Relaxed crystal structures

FeScAlVN4 (P4mm), relaxed in r2SCAN:
{"group": "P4mm", "cell": {"a": 3.009, "c": 8.403}, "sites": [["Fe", "1a", 0, 0, 0], ["Sc", "1b", 0.5, 0.5, 0.2513], ["Al", "1b", 0.5, 0.5, 0.7568], ["V", "1a", 0, 0, 0.5076], ["N", "1a", 0, 0, 0.2547], ["N", "1a", 0, 0, 0.7511], ["N", "1b", 0.5, 0.5, 0.5185], ["N", "1b", 0.5, 0.5, 0.9884]]}

FeScAlVN4 (Pc), relaxed in r2SCAN:
{"group": "Pc", "cell": {"a": 10.253, "b": 6.121, "c": 5.293, "beta": 90.14}, "sites": [["Fe", "2a", 0, 0.1262, 0], ["Fe", "2a", 0.0007, 0.3744, 0.5016], ["Sc", "2a", 0.2277, 0.1258, 0.6774], ["Sc", "2a", 0.2283, 0.3724, 0.1738], ["Al", "2a", 0.7505, 0.1249, 0.6769], ["Al", "2a", 0.7514, 0.375, 0.1763], ["V", "2a", 0.47, 0.1231, 0.3557], ["V", "2a", 0.4777, 0.3877, 0.8214], ["N", "2a", 0.0952, 0.1286, 0.3449], ["N", "2a", 0.096, 0.3718, 0.8448], ["N", "2a", 0.3515, 0.1218, 0.0126], ["N", "2a", 0.3542, 0.3758, 0.5099], ["N", "2a", 0.567, 0.1295, 0.6779], ["N", "2a", 0.5674, 0.3774, 0.1738], ["N", "2a", 0.8095, 0.1249, 0.0106], ["N", "2a", 0.8099, 0.3747, 0.5103]]}

FeScAlVN4 (Pc), relaxed in r2SCAN:
{"group": "Pn", "cell": {"a": 6.907, "b": 5.943, "c": 4.305, "beta": 88.83}, "sites": [["V", "2a", 0, 0.8193, 0], ["Sc", "2a", 0.5089, 0.8351, -0.0148], ["Fe", "2a", 0.2623, 0.3212, -0.032], ["Al", "2a", 0.7596, 0.3329, -0.0127], ["N", "2a", 1.0221, 0.8154, 0.4886], ["N", "2a", 0.4979, 0.8423, 0.4854], ["N", "2a", 0.2719, 0.351, 0.4815], ["N", "2a", 0.7435, 0.3351, 0.4857]]}

FeScAl2N4 (Pc), relaxed in r2SCAN:
{"group": "Pn", "cell": {"a": 6.562, "b": 5.598, "c": 5.036, "beta": 90.06}, "sites": [["Al", "2a", 0, 0.8212, 0], ["Sc", "2a", 0.5016, 0.8351, -0.0148], ["Fe", "2a", 0.2496, 0.3355, -0.006], ["Al", "2a", 0.7514, 0.3345, -0.0007], ["N", "2a", 1.0081, 0.8065, 0.3747], ["N", "2a", 0.4909, 0.8459, 0.4135], ["N", "2a", 0.2684, 0.3464, 0.3842], ["N", "2a", 0.7334, 0.3334, 0.3733]]}

FeScAlVN4 (R3m), relaxed in r2SCAN:
{"group": "R3m", "cell": {"a": 3.015, "c": 31.351}, "sites": [["N", "3a", 0, 0, 0], ["Sc", "3a", 0, 0, 0.3735], ["N", "3a", 0, 0, 0.751], ["Fe", "3a", 0, 0, 0.1166], ["N", "3a", 0, 0, 0.1783], ["Al", "3a", 0, 0, 0.8656], ["N", "3a", 0, 0, 0.9251], ["V", "3a", 0, 0, 0.6259]]}

FeScAlVN4 (Cm), relaxed in r2SCAN:
{"group": "Cm", "cell": {"a": 5.37, "b": 3.065, "c": 20.26, "beta": 95.42}, "sites": [["Fe", "2a", 0, 0, 0], ["Fe", "2a", 0.2987, 0, 0.8729], ["Sc", "2a", 0.1295, 0, 0.3555], ["Sc", "2a", 0.7518, 0, 0.2252], ["Al", "2a", 0.2071, 0, 0.622], ["Al", "2a", 0.9183, 0, 0.7456], ["V", "2a", 0.3788, 0, 0.1024], ["V", "2a", 0.5283, 0, 0.481], ["N", "2a", 0.0615, 0, 0.1608], ["N", "2a", 0.1735, 0, 0.528], ["N", "2a", 0.2605, 0, 0.7745], ["N", "2a", 0.4419, 0, 0.2905], ["N", "2a", 0.6948, 0, 0.0446], ["N", "2a", 0.8231, 0, 0.42], ["N", "2a", 0.8857, 0, 0.6513], ["N", "2a", 0.9819, 0, 0.9057]]}
